Relaxed structures: P-62m NaO(0001) on Imma MgB7(001)

2 cells of NaO(0001) on 1 of MgB7(001), with [11-20] along [100]; the film is strained by −1.5% and −2.5% in the plane and +1.1% along its normal. The learned potential PET-MAD placed the film on the substrate, for up to three pairs of terminations. DFT then relaxed up to 6 Å on each side of the interface, with the rest of the substrate held and the rest of the film rigid, and the same atoms of each slab alone.

The interface (112 B, 16 Mg, 60 Na and 60 O atoms), relaxed in r2SCAN+rVV10:
248
Lattice="5.9545 0 0 0 10.416 0 0 0 56" pbc="T T F"
Mg 4.224 2.604 7.59
B 2.976 0.795 8.193
B 2.973 4.412 8.19
B 2.128 5.84 8.36
B 3.811 5.856 8.358
Mg 0.066 7.788 8.45
B 2.132 9.782 8.357
B 3.813 9.765 8.358
B 0.018 1.772 8.821
B 0.018 3.437 8.821
B 4.506 0.82 9.124
B 1.458 0.854 9.104
B 1.456 4.353 9.107
B 4.503 4.387 9.127
B 2.967 6.96 9.431
B 2.97 8.664 9.431
B 2.972 1.749 9.717
B 2.972 3.457 9.717
B 1.463 6.008 9.943
B 4.486 6.025 9.943
B 1.463 9.613 9.94
B 4.486 9.598 9.943
B 5.952 6.729 10.515
B 5.952 8.891 10.509
B 2.047 0.68 10.847
B 2.049 4.525 10.848
B 3.905 0.677 10.851
B 3.904 4.53 10.853
Mg 0.053 2.602 10.967
B 2.976 6.04 10.992
B 2.977 9.583 10.993
Mg 1.499 7.813 11.595
Mg 4.457 7.813 11.603
B 0.001 6.072 12.184
B 0 9.551 12.181
B 0.939 0.661 12.283
B 5.013 0.662 12.281
B 0.94 4.546 12.283
B 5.014 4.545 12.281
Mg 2.977 2.604 12.508
B 2.977 6.684 12.671
B 2.977 8.94 12.671
B 1.471 6.022 13.243
B 4.483 6.022 13.243
B 1.471 9.601 13.243
B 4.483 9.601 13.243
B 0 1.733 13.406
B 0 3.475 13.406
B 0 6.941 13.802
B 0 8.683 13.802
B 1.471 0.815 13.966
B 4.483 0.815 13.966
B 1.471 4.394 13.966
B 4.484 4.394 13.966
B 2.977 1.476 14.538
B 2.977 3.732 14.538
Mg 2.977 7.812 14.701
B 0.927 5.874 14.926
B 5.027 5.874 14.926
B 0.927 9.75 14.926
B 5.027 9.75 14.926
B 0 0.861 15.031
B 0 4.347 15.031
Mg 1.489 2.604 15.627
Mg 4.466 2.604 15.627
B 2.977 0.861 16.224
B 2.977 4.347 16.224
B 2.05 5.874 16.329
B 3.904 5.874 16.329
B 2.05 9.75 16.329
B 3.904 9.75 16.329
Mg 0 7.812 16.554
B 0 1.476 16.717
B 0 3.732 16.717
B 1.506 0.815 17.289
B 4.448 0.815 17.289
B 1.506 4.394 17.289
B 4.448 4.394 17.289
B 2.977 6.941 17.453
B 2.977 8.683 17.453
B 2.977 1.733 17.849
B 2.977 3.475 17.849
B 1.506 6.022 18.012
B 4.448 6.022 18.012
B 1.506 9.601 18.012
B 4.448 9.601 18.012
B 0 6.684 18.584
B 0 8.94 18.584
Mg 0.17 2.588 18.773
B 2.049 0.654 18.963
B 3.906 0.653 18.957
B 2.052 4.549 18.977
B 3.911 4.558 18.969
B 2.975 6.078 19.088
B 2.978 9.546 19.079
Mg 1.468 7.811 19.725
Mg 4.484 7.81 19.737
Mg 3.198 2.567 20.307
B 5.952 6.019 20.281
B 5.937 9.598 20.266
B 0.947 0.689 20.364
B 5.015 0.694 20.373
B 0.947 4.5 20.392
B 5.024 4.506 20.405
B 2.972 6.711 20.82
B 2.966 8.924 20.802
B 1.485 5.996 21.347
B 4.458 5.965 21.333
B 1.454 9.624 21.282
B 4.463 9.656 21.321
B 0.02 1.735 21.478
B 5.943 3.432 21.5
B 5.9 8.698 21.803
B 5.915 6.94 21.854
B 1.529 0.82 22.086
B 4.494 0.872 22.111
B 1.464 4.342 22.128
B 4.424 4.309 22.107
B 3.012 1.756 22.443
B 2.978 3.412 22.428
B 0.687 5.73 22.814
B 0.058 0.801 22.964
B 0.924 9.588 22.963
B 5.022 9.773 23.035
B 5.881 4.281 23.09
B 4.897 5.835 23.091
Mg 3.208 7.935 23.202
Mg 1.39 2.639 23.862
O 1.601 8.807 23.861
O 4.152 6.431 24.065
O 4.306 9.315 24.126
Na 5.911 7.913 25.115
Na 2.397 10.206 25.288
Na 5.122 0.607 25.376
O 0.565 9.777 26.533
O 3.536 1.129 27.001
O 0.609 6.225 26.988
Na 4.431 6.284 27.607
Na 4.655 2.881 27.74
Na 1.622 4.394 27.651
Na 1.514 8.197 27.723
Na 1.424 0.891 27.82
Na 4.761 9.641 27.826
O 3.6 1.032 28.52
O 0.568 6.256 28.515
O 3.564 4.503 29.033
O 0.59 2.785 29.1
O 3.582 7.972 29.09
O 0.602 9.719 29.354
Na 2.689 2.567 29.913
Na 5.669 4.726 29.917
Na 2.357 6.248 29.89
Na 5.362 1.032 29.992
Na 5.686 7.794 29.975
Na 2.704 9.882 29.969
O 0.593 2.802 30.643
O 3.564 4.501 30.579
O 3.577 7.949 30.636
O 0.606 9.714 30.894
O 3.579 1.033 31.427
O 0.602 6.241 31.427
Na 1.385 1.031 32.187
Na 4.673 2.95 32.187
Na 1.691 4.324 32.187
Na 4.363 6.239 32.187
Na 1.696 8.159 32.187
Na 4.668 9.532 32.187
O 3.579 1.033 32.947
O 0.602 6.241 32.947
O 0.597 2.771 33.641
O 3.575 4.503 33.641
O 3.575 7.979 33.641
O 0.598 9.711 33.641
Na 5.353 1.032 34.411
Na 2.696 2.583 34.413
Na 5.674 4.692 34.412
Na 2.376 6.24 34.411
Na 5.673 7.791 34.413
Na 2.697 9.9 34.412
O 0.597 2.769 35.184
O 3.575 4.504 35.184
O 3.574 7.977 35.184
O 0.597 9.712 35.184
O 3.579 1.033 35.877
O 0.602 6.241 35.877
Na 1.385 1.031 36.636
Na 4.673 2.95 36.637
Na 1.691 4.324 36.637
Na 4.363 6.239 36.636
Na 1.696 8.159 36.637
Na 4.668 9.532 36.637
O 3.579 1.033 37.397
O 0.602 6.241 37.397
O 0.597 2.771 38.091
O 3.575 4.503 38.091
O 3.575 7.979 38.091
O 0.598 9.711 38.091
Na 5.353 1.032 38.861
Na 2.696 2.583 38.862
Na 5.674 4.692 38.862
Na 2.376 6.24 38.861
Na 5.673 7.791 38.862
Na 2.697 9.9 38.862
O 0.597 2.769 39.633
O 3.575 4.504 39.634
O 3.574 7.977 39.633
O 0.597 9.712 39.634
O 3.579 1.033 40.327
O 0.602 6.241 40.327
Na 1.385 1.031 41.086
Na 4.673 2.95 41.087
Na 1.691 4.324 41.087
Na 4.363 6.239 41.086
Na 1.696 8.159 41.087
Na 4.668 9.532 41.087
O 3.579 1.033 41.847
O 0.602 6.241 41.847
O 0.58 2.759 42.436
O 3.559 4.506 42.511
O 3.615 7.988 42.639
O 0.593 9.716 42.583
Na 5.296 1.033 43.29
Na 2.681 2.543 43.267
Na 5.663 4.715 43.283
Na 2.395 6.281 43.372
Na 5.734 7.766 43.431
Na 2.709 9.918 43.351
O 0.547 2.792 43.96
O 3.596 4.474 44.038
O 0.585 9.766 44.114
O 3.633 7.976 44.179
O 3.474 1.009 44.9
O 0.723 6.271 45.017
Na 1.766 4.195 45.289
Na 1.148 1.216 45.479
Na 1.883 8.512 45.569
Na 4.775 9.515 45.582
Na 4.642 2.844 45.653
Na 4.434 5.996 45.672
O 3.015 0.308 46.194
O 0.346 7.072 46.278
O 0.562 3.26 46.812
O 3.376 4.369 46.974
O 0.057 1.928 47.368
Na 1.429 5.48 47.511
Na 2.343 2.24 47.737
Na 5.059 3.604 48.442
O 3.03 4.308 48.471

The strained slab of P-62m NaO(0001) alone (60 Na and 60 O atoms), relaxed in r2SCAN+rVV10:
120
Lattice="5.9545 0 0 0 10.416 0 0 0 38.4" pbc="T T F"
Na 2.167 8.727 7.381
O 0.127 9.415 7.357
Na 5.41 7.361 8.107
Na 4.493 0.202 8.299
O 3.102 7.055 8.482
O 0.49 9.508 8.847
O 3.629 8.387 9.013
O 3.405 1.806 9.56
O 0.102 5.431 9.665
Na 1.542 0.712 10.142
Na 1.892 4.261 10.239
Na 1.746 8.003 10.172
Na 4.936 3.26 10.269
Na 4.206 6.385 10.365
Na 4.823 9.355 10.524
O 3.776 1.007 10.818
O 0.578 6.159 10.928
O 0.735 2.719 11.673
O 3.643 4.512 11.74
O 0.694 9.625 11.795
O 3.607 7.958 11.879
Na 2.836 2.502 12.404
Na 5.448 1.017 12.459
Na 5.768 4.661 12.481
Na 2.392 6.195 12.54
Na 2.767 9.885 12.537
Na 5.745 7.692 12.557
O 0.715 2.724 13.214
O 3.647 4.458 13.271
O 0.664 9.662 13.323
O 3.637 7.919 13.402
O 3.657 0.983 13.995
O 0.68 6.191 13.995
Na 1.464 0.98 14.755
Na 4.751 2.9 14.755
Na 1.769 4.274 14.755
Na 4.441 6.188 14.755
Na 1.774 8.108 14.755
Na 4.746 9.482 14.755
O 3.657 0.983 15.515
O 0.68 6.191 15.515
O 0.675 2.72 16.209
O 3.653 4.452 16.209
O 3.653 7.928 16.209
O 0.676 9.66 16.209
Na 5.431 0.981 16.979
Na 2.774 2.532 16.981
Na 5.752 4.642 16.98
Na 2.454 6.189 16.979
Na 5.751 7.74 16.981
Na 2.775 9.85 16.98
O 0.675 2.718 17.752
O 3.653 4.453 17.753
O 3.652 7.926 17.752
O 0.675 9.661 17.753
O 3.657 0.983 18.445
O 0.68 6.191 18.445
Na 1.464 0.98 19.205
Na 4.751 2.9 19.205
Na 1.769 4.274 19.205
Na 4.441 6.188 19.205
Na 1.774 8.108 19.205
Na 4.746 9.482 19.205
O 3.657 0.983 19.965
O 0.68 6.191 19.965
O 0.675 2.72 20.659
O 3.653 4.452 20.659
O 3.653 7.928 20.659
O 0.676 9.66 20.659
Na 5.431 0.981 21.429
Na 2.774 2.532 21.43
Na 5.752 4.642 21.43
Na 2.454 6.189 21.429
Na 5.751 7.74 21.43
Na 2.775 9.85 21.43
O 0.675 2.718 22.202
O 3.653 4.453 22.202
O 3.652 7.926 22.202
O 0.675 9.661 22.202
O 3.657 0.983 22.895
O 0.68 6.191 22.895
Na 1.464 0.98 23.654
Na 4.751 2.9 23.655
Na 1.769 4.274 23.655
Na 4.441 6.188 23.654
Na 1.774 8.108 23.655
Na 4.746 9.482 23.655
O 3.657 0.983 24.415
O 0.68 6.191 24.415
O 0.658 2.708 25.004
O 3.637 4.455 25.079
O 3.693 7.938 25.207
O 0.671 9.665 25.151
Na 2.759 2.493 25.836
Na 5.374 0.982 25.858
Na 5.741 4.664 25.852
Na 2.473 6.231 25.94
Na 2.787 9.867 25.919
Na 5.812 7.715 26
O 0.625 2.741 26.529
O 3.674 4.423 26.606
O 3.711 7.925 26.747
O 0.663 9.715 26.682
O 3.552 0.959 27.469
O 0.801 6.221 27.585
Na 1.844 4.144 27.858
Na 1.226 1.166 28.048
Na 1.961 8.462 28.137
Na 4.72 2.794 28.221
Na 4.512 5.945 28.24
Na 4.853 9.464 28.151
O 3.093 0.257 28.762
O 0.424 7.021 28.846
O 0.64 3.209 29.38
O 3.454 4.318 29.542
O 0.135 1.878 29.936
Na 1.507 5.43 30.08
Na 2.421 2.19 30.306
Na 5.137 3.553 31.01
O 3.108 4.258 31.039
